Relaxed structures from a DFT study of these cases:
- solid In(C6H13O)3(C7H10N2) (C6H13O has SMILES CCC(C)([O-])CC, C7H10N2 has SMILES CN(C)c1ccncc1); molecular crystal, 4 formula units per primitive cell
- gaseous In(C6H13O)3(C7H10N2) (C6H13O has SMILES CCC(C)([O-])CC, C7H10N2 has SMILES CN(C)c1ccncc1); 4 formula units per primitive cell

They can include metastable forms, forms that only their symmetry keeps from distorting, and reference structures, such as a clean host or a free molecule. Many lattices were held, and may come from another functional.

The crystal (In(C6H13O)3(C7H10N2)), relaxed in rev-vdW-DF2 with the lattice free:
{"group": "P2_1/c", "cell": {"a": 14.444, "b": 15.698, "c": 12.577, "beta": 107.67}, "sites": [["C", "4e", 0.007, 0.145, 0.9503], ["C", "4e", 0.034, 0.2463, 0.6658], ["C", "4e", 0.0463, 0.714, 0.295], ["C", "4e", 0.0634, 0.1174, 0.0689], ["C", "4e", 0.078, 0.528, 0.8593], ["C", "4e", 0.11, 0.1895, 0.1513], ["C", "4e", 0.1379, 0.6268, 0.088], ["C", "4e", 0.1823, 0.5371, 0.9374], ["C", "4e", 0.1865, 0.2375, 0.1126], ["C", "4e", 0.1942, 0.6214, 0.003], ["C", "4e", 0.2071, 0.0403, 0.5168], ["C", "4e", 0.2459, 0.5865, 0.5804], ["C", "4e", 0.2697, 0.0435, 0.9051], ["C", "4e", 0.3083, 0.0379, 0.6019], ["C", "4e", 0.3135, 0.7484, 0.8109], ["C", "4e", 0.3337, 0.5268, 0.6003], ["C", "4e", 0.3524, 0.5047, 0.4888], ["C", "4e", 0.354, 0.2084, 0.4461], ["C", "4e", 0.419, 0.2486, 0.0325], ["C", "4e", 0.4251, 0.5672, 0.6828], ["C", "4e", 0.447, 0.6617, 0.2898], ["C", "4e", 0.4591, 0.6481, 0.9764], ["C", "4e", 0.4672, 0.6459, 0.643], ["C", "4e", 0.4703, 0.1089, 0.4388], ["C", "4e", 0.4833, 0.7224, 0.9253], ["H", "4e", 0.003, 0.2117, 0.5866], ["H", "4e", 0.0146, 0.6743, 0.2208], ["H", "4e", 0.0158, 0.0802, 0.1057], ["H", "4e", 0.0214, 0.589, 0.6024], ["H", "4e", 0.024, 0.5286, 0.9053], ["H", "4e", 0.0532, 0.1808, 0.9106], ["H", "4e", 0.0555, 0.6856, 0.5508], ["H", "4e", 0.0604, 0.6114, 0.0504], ["H", "4e", 0.0612, 0.5808, 0.7989], ["H", "4e", 0.07, 0.0329, 0.3135], ["H", "4e", 0.074, 0.1986, 0.7274], ["H", "4e", 0.0911, 0.7364, 0.7725], ["H", "4e", 0.0952, 0.6736, 0.3599], ["H", "4e", 0.123, 0.0743, 0.065], ["H", "4e", 0.141, 0.6916, 0.1221], ["H", "4e", 0.1515, 0.0464, 0.5606], ["H", "4e", 0.1543, 0.2292, 0.5327], ["H", "4e", 0.167, 0.5831, 0.159], ["H", "4e", 0.1716, 0.6735, 0.9417], ["H", "4e", 0.1804, 0.5569, 0.5235], ["H", "4e", 0.1984, 0.0983, 0.4646], ["H", "4e", 0.2052, 0.0029, 0.8704], ["H", "4e", 0.2223, 0.2145, 0.6759], ["H", "4e", 0.2313, 0.6002, 0.66], ["H", "4e", 0.2421, 0.1928, 0.1022], ["H", "4e", 0.2471, 0.0989, 0.9448], ["H", "4e", 0.2577, 0.6479, 0.5435], ["H", "4e", 0.2725, 0.6311, 0.0455], ["H", "4e", 0.2781, 0.704, 0.3506], ["H", "4e", 0.2788, 0.2299, 0.4108], ["H", "4e", 0.2818, 0.7456, 0.2199], ["H", "4e", 0.2929, 0.0665, 0.8343], ["H", "4e", 0.2966, 0.6844, 0.835], ["H", "4e", 0.3133, 0.5104, 0.1669], ["H", "4e", 0.3273, 0.0999, 0.644], ["H", "4e", 0.3638, 0.023, 0.5608], ["H", "4e", 0.3678, 0.5642, 0.4504], ["H", "4e", 0.3867, 0.6195, 0.9491], ["H", "4e", 0.3907, 0.6483, 0.2106], ["H", "4e", 0.3942, 0.1914, 0.065], ["H", "4e", 0.4068, 0.5824, 0.7601], ["H", "4e", 0.413, 0.6972, 0.615], ["H", "4e", 0.4196, 0.0339, 0.0089], ["H", "4e", 0.4558, 0.6047, 0.3436], ["H", "4e", 0.4715, 0.1721, 0.7896], ["H", "4e", 0.4812, 0.5169, 0.7054], ["H", "4e", 0.4839, 0.1728, 0.2278], ["H", "4e", 0.4873, 0.0511, 0.3996], ["H", "4e", 0.4954, 0.6306, 0.5732], ["In", "4e", 0.2605, 0.0627, 0.2783], ["N", "4e", 0.3779, 0.1377, 0.3987], ["N", "4e", 0.4177, 0.7363, 0.3405], ["O", "4e", 0.1545, 0.1531, 0.2595], ["O", "4e", 0.2488, 0.5428, 0.8718], ["O", "4e", 0.3157, 0.0523, 0.1468]]}

A free molecule (25 C, 49 H, 1 In, 2 N and 3 O atoms), relaxed in rev-vdW-DF2:
80
pbc="F F F"
H -2.867 2.836 2.814
H -1.723 4.326 -1.118
H -1.42 0.891 2.381
H -0.321 2.292 -1.354
H -4.586 5.959 2.245
H -3.338 5.092 3.174
H -4.704 4.194 2.448
H -2.352 6.358 -0.171
H -4.02 6.686 0.36
H -3.722 5.482 -0.917
H -1.352 -2.889 4.534
H 0.353 -2.952 5.021
H -0.216 -3.903 3.628
H 4.556 -1.067 3.993
H 3.904 -0.488 2.436
H 4.242 -2.22 2.682
H 5.358 0.058 -0.883
H 5.323 -1.651 -1.356
H 5.204 -0.389 -2.599
H 2.697 0.817 -5.201
H 1.529 -0.033 -4.154
H 3.215 -0.593 -4.257
H -4.25 -4.398 -2.107
H -2.86 -4.088 -3.165
H -4.066 -2.813 -2.883
H -3.58 0.826 -1.811
H -3.087 -0.03 -0.325
H -4.271 -0.765 -1.427
H 2.598 -2.829 1.199
H 0.839 -3.122 1.047
H 1.757 -3.848 2.394
H 2.422 2.594 -0.747
H 4.08 1.947 -0.649
H 2.807 1.276 0.406
H -0.065 -3.553 -1.835
H -0.879 -2.99 -3.326
H 0.274 -1.921 -2.493
H -0.191 -0.81 3.763
H -0.762 -1.786 2.384
H 2.407 -2.341 4.392
H 2.146 -0.59 4.266
H 3.116 -1.018 -0.408
H 2.945 -1.439 -2.121
H 2.34 2.161 -3.157
H 3.989 1.523 -3.129
H -2.219 -4.009 -0.699
H -3.407 -2.735 -0.431
H -1.362 -0.125 -2.271
H -2.527 -1.088 -3.17
O 1.447 -0.52 1.768
O 1.22 0.404 -1.638
O -1.113 -1.774 -0.163
C -2.334 2.774 1.867
C -1.7 3.599 -0.308
C -2.453 3.787 0.88
C -1.525 1.68 1.632
C -0.917 2.471 -0.454
N -3.247 4.878 1.062
N -0.823 1.514 0.493
C -4.004 5.033 2.296
C -3.336 5.898 0.029
C -0.321 -2.941 4.151
C 3.865 -1.307 3.17
C 4.895 -0.661 -1.577
C 2.573 0.302 -4.236
C -3.513 -3.635 -2.402
C -3.349 -0.164 -1.386
C 1.661 -2.949 1.763
C 3.013 1.675 -0.603
C -0.512 -2.679 -2.334
C -0.035 -1.761 3.219
C 2.441 -1.487 3.694
C 3.373 -0.689 -1.433
C 2.926 1.229 -3.075
C -2.721 -3.155 -1.186
C -2.204 -0.835 -2.144
C 1.376 -1.689 2.594
C 2.634 0.645 -1.677
C -1.631 -2.097 -1.46
In 0.362 -0.375 0.051

A free molecule (25 C, 49 H, 1 In, 2 N and 3 O atoms), relaxed in rev-vdW-DF2:
80
pbc="F F F"
H 3.558 -3.256 0.466
H 0.909 -2.84 3.902
H 2.291 -1.427 -0.595
H -0.223 -1.013 2.664
H 3.239 -5.509 4.59
H 1.55 -5.054 4.254
H 2.671 -3.87 4.991
H 3.8 -5.409 1.328
H 4.508 -5.717 2.933
H 4.943 -4.235 2.047
H -1.796 -4.169 -0.984
H -1.151 -3.964 0.658
H -0.472 -3.018 -0.693
H -3.441 -1.651 -4.555
H -2.353 -0.453 -3.806
H -4.105 -0.399 -3.487
H -1.017 3.077 -4.597
H 0.724 3.427 -4.587
H 0.142 1.798 -5.006
H 3.36 4.518 -2.059
H 2.193 3.848 -0.888
H 1.623 4.548 -2.424
H 2.281 2.859 2.295
H 1.437 1.301 2.363
H 1.315 2.435 3.728
H -3.169 3.905 -0.272
H -2.175 2.466 -0.512
H -1.402 4.031 -0.154
H -4.611 -0.685 -0.587
H -3.684 0.567 -1.462
H -3.308 0.208 0.247
H 2.524 -0.153 -2.658
H 1.72 0.397 -4.147
H 0.756 -0.399 -2.872
H -0.729 1.461 4.161
H -1.499 3.073 4.218
H -2.47 1.622 3.827
H -2.099 -1.733 0.893
H -3.396 -2.739 0.247
H -3.95 -2.575 -2.233
H -2.248 -2.736 -2.708
H -0.782 1.528 -2.667
H -0.188 3.144 -2.239
H 3.433 2.053 -2.188
H 2.726 2.67 -3.69
H 0.321 3.067 0.88
H 0.032 4.055 2.318
H -3.293 2.513 1.77
H -2.468 4.039 2.134
O -1.329 -0.665 -1.46
O 1.274 1.448 -0.948
O -1.181 0.955 1.65
C 2.725 -2.807 1.004
C 1.259 -2.577 2.906
C 2.354 -3.249 2.301
C 2.02 -1.785 0.401
C 0.616 -1.562 2.225
N 3.012 -4.261 2.931
N 0.976 -1.165 0.986
C 2.592 -4.69 4.257
C 4.12 -4.935 2.272
C -1.403 -3.428 -0.272
C -3.247 -1.072 -3.638
C -0.029 2.661 -4.344
C 2.423 3.949 -1.959
C 1.355 2.366 2.63
C -2.264 3.389 0.084
C -3.611 -0.238 -0.715
C 1.597 0.291 -3.057
C -1.489 2.103 3.694
C -2.408 -2.308 -0.002
C -3.028 -2.003 -2.446
C 0.022 2.263 -2.867
C 2.551 2.57 -2.604
C 0.137 3.011 1.968
C -2.37 3.088 1.578
C -2.58 -1.288 -1.152
C 1.343 1.639 -2.369
C -1.204 2.279 2.196
In -0.258 0.415 -0.093
